Relaxed crystal structures

KSe3 (C2), relaxed in r2SCAN+rVV10:
{"group": "C2", "cell": {"a": 11.229, "b": 5.382, "c": 8.086, "beta": 95.39}, "sites": [["K", "4c", 0.0744, 0, 0.2545], ["Se", "4c", 0.1342, 0.5117, 0.7032], ["Se", "4c", 0.111, 0.4948, -0.0082], ["Se", "4c", 0.1955, 0.9141, 0.6379]]}

K2Se5 (C2/m), relaxed in r2SCAN+rVV10:
{"group": "C2/m", "cell": {"a": 10.944, "b": 8.211, "c": 5.128, "beta": 121.21}, "sites": [["K", "4i", 0.6838, 0, 1.0104], ["Se", "2a", 0, 0, 0], ["Se", "8j", 0.0855, 0.235, 0.4241]]}

K2Se3 (Cmce), relaxed in r2SCAN:
{"group": "Cmce", "cell": {"a": 7.517, "b": 10.365, "c": 7.24}, "sites": [["K", "8f", 0, 0.1684, 0.3964], ["Se", "4a", 0, 0, 0], ["Se", "8e", 0.25, 0.9211, 0.25]]}

K2Se3 (Immm), relaxed in r2SCAN+rVV10:
{"group": "Immm", "cell": {"a": 9.416, "b": 7.666, "c": 3.885}, "sites": [["Se", "2a", 0, 0, 0], ["Se", "4h", 0, 0.2452, 0.5], ["K", "4f", 0.2079, 0.5, 0]]}

KSe3 (C2/m), relaxed in r2SCAN:
{"group": "C2/m", "cell": {"a": 10.14, "b": 7.876, "c": 6.428, "beta": 108.77}, "sites": [["K", "4i", 0.2619, 0, 0.374], ["Se", "4i", 0.1564, 0, 0.8269], ["Se", "8j", -0.0185, 0.2449, 0.2315]]}

K5Se3 (I4/m), relaxed in r2SCAN+rVV10:
{"group": "I4/m", "cell": {"a": 12.793, "c": 6.001}, "sites": [["K", "4d", 0, 0.5, 0.25], ["K", "8h", 0.0924, 0.2249, 0], ["K", "8h", 0.7165, 0.5882, 0], ["Se", "4e", 0, 0, 0.2021], ["Se", "8h", 0.3454, 0.1563, 0]]}

K2Se3 (Aea2), relaxed in r2SCAN+rVV10:
{"group": "Aea2", "cell": {"a": 7.418, "b": 9.827, "c": 8.192}, "sites": [["K", "8b", 0.3963, 0.1691, 0], ["Se", "4a", 0, 0, 0.0715], ["Se", "8b", 0.2392, 0.9233, 0.2442]]}

K2Se5 (C2/m), relaxed in r2SCAN:
{"group": "C2/m", "cell": {"a": 11.013, "b": 8.225, "c": 5.447, "beta": 126.01}, "sites": [["K", "4i", 0.6718, 0, 0.9773], ["Se", "2a", 0, 0, 0], ["Se", "8j", 0.1248, 0.2344, 0.4279]]}

KSe2 (Cmc21), relaxed in r2SCAN+rVV10:
{"group": "Cmc2_1", "cell": {"a": 8.229, "b": 10.653, "c": 16.743}, "sites": [["K", "4a", 0, 0.1423, 0.026], ["K", "4a", 0, 0.7618, 0.9816], ["K", "4a", 0, 0.7368, 0.301], ["K", "4a", 0, 0.3839, 0.2675], ["Se", "8b", 0.2302, 0.4965, 0.9118], ["Se", "4a", 0, 0.4469, 0.9935], ["Se", "8b", 0.264, 0.2836, 0.1417], ["Se", "8b", 0.2273, 0.072, 0.1785], ["Se", "4a", 0, 0.0699, 0.2703]]}
